Relaxed structures: In0.125Al0.875N/Al0.875Ga0.125N on AlN(10−10)

Each layer is strained to the substrate's lattice, and an alloy is one quasirandom cell.

A superlattice of the two layers (Al56Ga4In4N64), relaxed in r2SCAN:
128
Lattice="9.94 0 0 0 6.204 0 0 0 21.8738" pbc="T T T"
N 0.563 1.707 0.808
N 0.577 4.502 0.818
Al 3.761 1.591 0.872
N 5.656 1.564 0.93
Al 8.643 1.587 0.915
Al 3.751 4.613 0.88
Al 8.66 4.617 0.931
N 5.635 4.64 0.984
N 3.265 0.004 1.641
In 1.172 0.007 1.822
Al 6.254 0.004 1.84
N 8.157 0 1.846
Al 1.223 3.1 1.836
N 3.139 3.098 1.865
Al 6.197 3.096 1.893
N 8.073 3.101 1.894
In 3.748 0 3.662
N 5.859 0.002 3.682
Al 8.632 0 3.712
N 0.637 3.101 3.657
Al 3.689 3.1 3.707
N 5.596 3.099 3.702
Al 8.69 3.101 3.685
N 0.582 0 3.822
Al 1.177 1.563 4.638
Al 6.25 1.573 4.624
N 8.116 1.576 4.627
Al 1.177 4.64 4.637
Al 6.249 4.63 4.62
N 8.116 4.627 4.627
N 3.056 1.663 4.703
N 3.056 4.539 4.702
N 0.563 1.427 6.385
Al 3.755 1.539 6.431
N 5.651 1.542 6.425
Al 8.649 1.528 6.44
Al 3.755 4.665 6.432
N 5.653 4.662 6.425
Al 8.647 4.676 6.444
N 0.562 4.778 6.385
N 3.284 3.102 7.26
Al 6.243 3.101 7.348
Al 1.22 0 7.365
N 3.14 0 7.383
Al 6.191 0.001 7.376
N 8.066 0.003 7.391
In 1.187 3.102 7.431
N 8.145 3.1 7.376
N 0.629 0.001 9.184
Al 3.687 0.002 9.222
N 5.592 0.004 9.189
Al 8.685 0.006 9.18
N 5.866 3.097 9.196
Al 8.621 3.097 9.24
In 3.76 3.096 9.275
N 0.57 3.103 9.437
Al 6.244 1.519 10.134
Al 6.233 4.684 10.123
N 8.1 4.688 10.1
N 3.04 1.409 10.246
Al 1.168 1.51 10.204
N 8.12 1.517 10.153
Al 1.182 4.694 10.193
N 3.052 4.791 10.238
N 5.594 1.548 11.919
N 5.598 4.656 11.913
N 0.617 1.533 12.001
Al 3.696 1.524 11.988
Al 8.671 1.542 11.963
N 0.675 4.671 11.996
Al 3.694 4.679 11.986
Ga 8.675 4.662 11.954
Al 6.17 3.104 12.832
Al 6.169 6.202 12.846
Al 1.23 0.005 12.903
N 3.119 0.001 12.917
N 8.053 0.034 12.891
Al 1.225 3.098 12.867
N 3.121 3.1 12.86
N 8.06 3.069 12.873
N 5.576 3.143 14.624
N 5.579 6.164 14.635
N 0.638 3.105 14.663
Al 3.69 3.108 14.665
Al 8.682 3.11 14.655
N 0.631 6.202 14.681
Al 3.698 6.199 14.691
Al 8.679 6.197 14.665
N 8.125 1.554 15.535
Al 1.227 1.551 15.564
N 3.123 1.554 15.575
Ga 6.183 1.553 15.559
N 3.108 4.65 15.583
Al 1.217 4.654 15.574
Al 6.189 4.651 15.564
N 8.087 4.651 15.572
N 0.698 1.547 17.366
Al 3.694 1.55 17.375
N 5.586 1.55 17.407
Ga 8.689 1.55 17.385
N 0.627 4.657 17.364
Al 3.708 4.654 17.369
N 5.602 4.655 17.363
Al 8.672 4.654 17.373
Al 1.234 3.111 18.25
N 3.123 3.108 18.263
Al 6.18 3.107 18.276
N 8.066 3.139 18.301
Al 1.231 6.196 18.276
N 3.122 6.198 18.281
Al 6.179 6.199 18.286
N 8.071 6.167 18.313
N 0.636 3.101 20.015
N 0.647 0.002 20.075
Al 3.69 0.002 20.085
N 5.578 0.034 20.073
Al 8.689 0.001 20.096
Al 3.699 3.1 20.052
N 5.582 3.069 20.059
Al 8.686 3.101 20.078
Al 1.22 1.581 20.946
Al 1.219 4.624 20.949
N 3.117 1.571 20.972
Al 6.196 1.556 20.986
N 8.081 1.555 20.982
N 3.123 4.634 20.972
Ga 6.2 4.649 20.995
N 8.139 4.648 20.998
